Relaxed structures: Fm-3m Co2MnAl(110) on Fm-3m Ca(110)

3 cells of Co2MnAl(110) on 3 of Ca(110), with [1-1-2] along [1-1-2]; the film is strained by −1.6% and −1.6% in the plane and +1.8% along its normal. The learned potential PET-MAD placed the film on the substrate, for up to three pairs of terminations. DFT then relaxed up to 6 Å on each side of the interface, with the rest of the substrate held and the rest of the film rigid, and the same atoms of each slab alone.

The interface (18 Al, 18 Ca, 36 Co and 18 Mn atoms), relaxed in r2SCAN+rVV10:
90
Lattice="3.928 5.555 0 -7.8559 5.555 0 0 0 35.84" pbc="T T F"
Ca -1.97 2.772 6.914
Ca 1.958 2.772 6.914
Ca -1.97 8.327 6.914
Ca -3.929 5.55 8.805
Ca -0.001 5.55 8.805
Ca -3.929 11.105 8.805
Ca -1.958 2.779 10.74
Ca -5.886 8.334 10.74
Ca -1.958 8.334 10.74
Ca -0.046 4.937 12.899
Ca -3.865 6.143 12.898
Ca -3.919 11.085 12.98
Ca -3.856 2.76 14.086
Ca 0.147 2.54 16.096
Ca -4.179 8.496 16.088
Ca -1.941 5.577 16.208
Ca -5.444 5.055 16.334
Ca 1.537 5.945 16.313
Co -1.751 1.518 18.727
Co 0.849 2.41 18.73
Mn -3.779 2.849 18.699
Co -3.158 5.163 18.696
Al -7.707 5.651 18.707
Co -0.471 6.077 18.664
Al -1.144 3.807 18.805
Co -5.822 4.183 18.805
Mn -5.102 6.553 18.825
Al -2.463 7.439 18.795
Co -4.402 8.879 18.754
Mn 1.498 4.701 18.861
Mn -1.806 5.63 20.745
Mn -0.493 1.932 20.767
Co -2.468 3.314 20.76
Co 0.155 4.247 20.793
Al -4.424 4.701 20.779
Co 2.799 5.179 20.788
Co -6.408 6.085 20.782
Al 0.814 6.563 20.758
Co -3.768 7.016 20.787
Co -1.146 7.944 20.764
Al -5.734 8.406 20.807
Mn -3.119 9.329 20.803
Co -1.808 1.464 22.785
Co 0.812 2.391 22.794
Mn -3.769 2.852 22.791
Al -1.159 3.778 22.793
Co -5.73 4.241 22.796
Mn 1.468 4.709 22.802
Co -3.117 5.168 22.786
Al -7.696 5.633 22.808
Co -0.493 6.094 22.781
Mn -5.08 6.554 22.801
Al -2.455 7.481 22.794
Co -4.426 8.872 22.799
Mn -0.496 1.927 24.806
Co -2.46 3.316 24.806
Co 0.158 4.242 24.806
Al -4.424 4.705 24.806
Co 2.777 5.168 24.806
Mn -1.806 5.631 24.806
Co -6.388 6.093 24.806
Al 0.813 6.556 24.806
Co -3.77 7.019 24.806
Co -1.151 7.945 24.806
Al -5.734 8.408 24.806
Mn -3.115 9.334 24.806
Co -1.806 1.464 26.837
Co 0.813 2.39 26.837
Mn -3.77 2.853 26.837
Al -1.151 3.779 26.837
Co -5.734 4.242 26.837
Mn 1.468 4.705 26.837
Co -3.115 5.168 26.837
Al -7.697 5.631 26.837
Co -0.496 6.094 26.837
Mn -5.079 6.556 26.837
Al -2.46 7.482 26.837
Co -4.424 8.871 26.837
Mn -0.496 1.927 28.869
Co -2.46 3.316 28.869
Co 0.158 4.242 28.869
Al -4.424 4.705 28.869
Co 2.777 5.168 28.869
Mn -1.806 5.631 28.869
Co -6.388 6.093 28.869
Al 0.813 6.556 28.869
Co -3.77 7.019 28.869
Co -1.151 7.945 28.869
Al -5.734 8.408 28.869
Mn -3.115 9.334 28.869

The strained slab of Fm-3m Co2MnAl(110) alone (18 Al, 36 Co and 18 Mn atoms), relaxed in r2SCAN+rVV10:
72
Lattice="3.928 5.555 0 -7.8559 5.555 0 0 0 24" pbc="T T F"
Co -1.775 1.472 6.91
Co 0.802 2.386 6.91
Co -5.745 4.237 6.91
Co -3.084 5.176 6.91
Co -0.507 6.089 6.91
Co -4.393 8.879 6.91
Mn -3.76 2.855 7.02
Al -1.141 3.781 7.026
Mn 1.478 4.706 7.02
Al -7.688 5.632 7.026
Mn -5.069 6.558 7.02
Al -2.45 7.484 7.026
Mn -0.486 1.929 8.953
Co -2.452 3.316 9.006
Co 0.171 4.245 9.006
Al -4.414 4.707 8.973
Co 2.785 5.168 9.006
Mn -1.796 5.632 8.953
Co -6.376 6.097 9.006
Al 0.823 6.558 8.973
Co -3.762 7.019 9.006
Co -1.139 7.949 9.006
Al -5.724 8.41 8.973
Mn -3.105 9.336 8.953
Co -1.798 1.466 10.997
Co 0.826 2.393 10.997
Mn -3.76 2.855 11.012
Al -1.141 3.781 11.009
Co -5.721 4.245 10.997
Mn 1.478 4.707 11.012
Co -3.108 5.169 10.997
Al -7.688 5.633 11.009
Co -0.484 6.096 10.997
Mn -5.069 6.559 11.012
Al -2.45 7.484 11.009
Co -4.417 8.873 10.997
Mn -0.486 1.93 13.016
Co -2.45 3.318 13.016
Co 0.168 4.244 13.016
Al -4.414 4.707 13.016
Co 2.787 5.17 13.016
Mn -1.796 5.633 13.016
Co -6.378 6.096 13.016
Al 0.823 6.559 13.016
Co -3.76 7.022 13.016
Co -1.141 7.948 13.016
Al -5.724 8.411 13.016
Mn -3.105 9.336 13.016
Co -1.796 1.467 15.047
Co 0.823 2.393 15.047
Mn -3.76 2.856 15.047
Al -1.141 3.781 15.047
Co -5.724 4.244 15.047
Mn 1.478 4.707 15.047
Co -3.105 5.17 15.047
Al -7.688 5.633 15.047
Co -0.486 6.096 15.047
Mn -5.069 6.559 15.047
Al -2.45 7.485 15.047
Co -4.414 8.873 15.047
Mn -0.486 1.93 17.078
Co -2.45 3.318 17.078
Co 0.168 4.244 17.078
Al -4.414 4.707 17.078
Co 2.787 5.17 17.078
Mn -1.796 5.633 17.078
Co -6.378 6.096 17.078
Al 0.823 6.559 17.078
Co -3.76 7.022 17.078
Co -1.141 7.948 17.078
Al -5.724 8.411 17.078
Mn -3.105 9.336 17.078
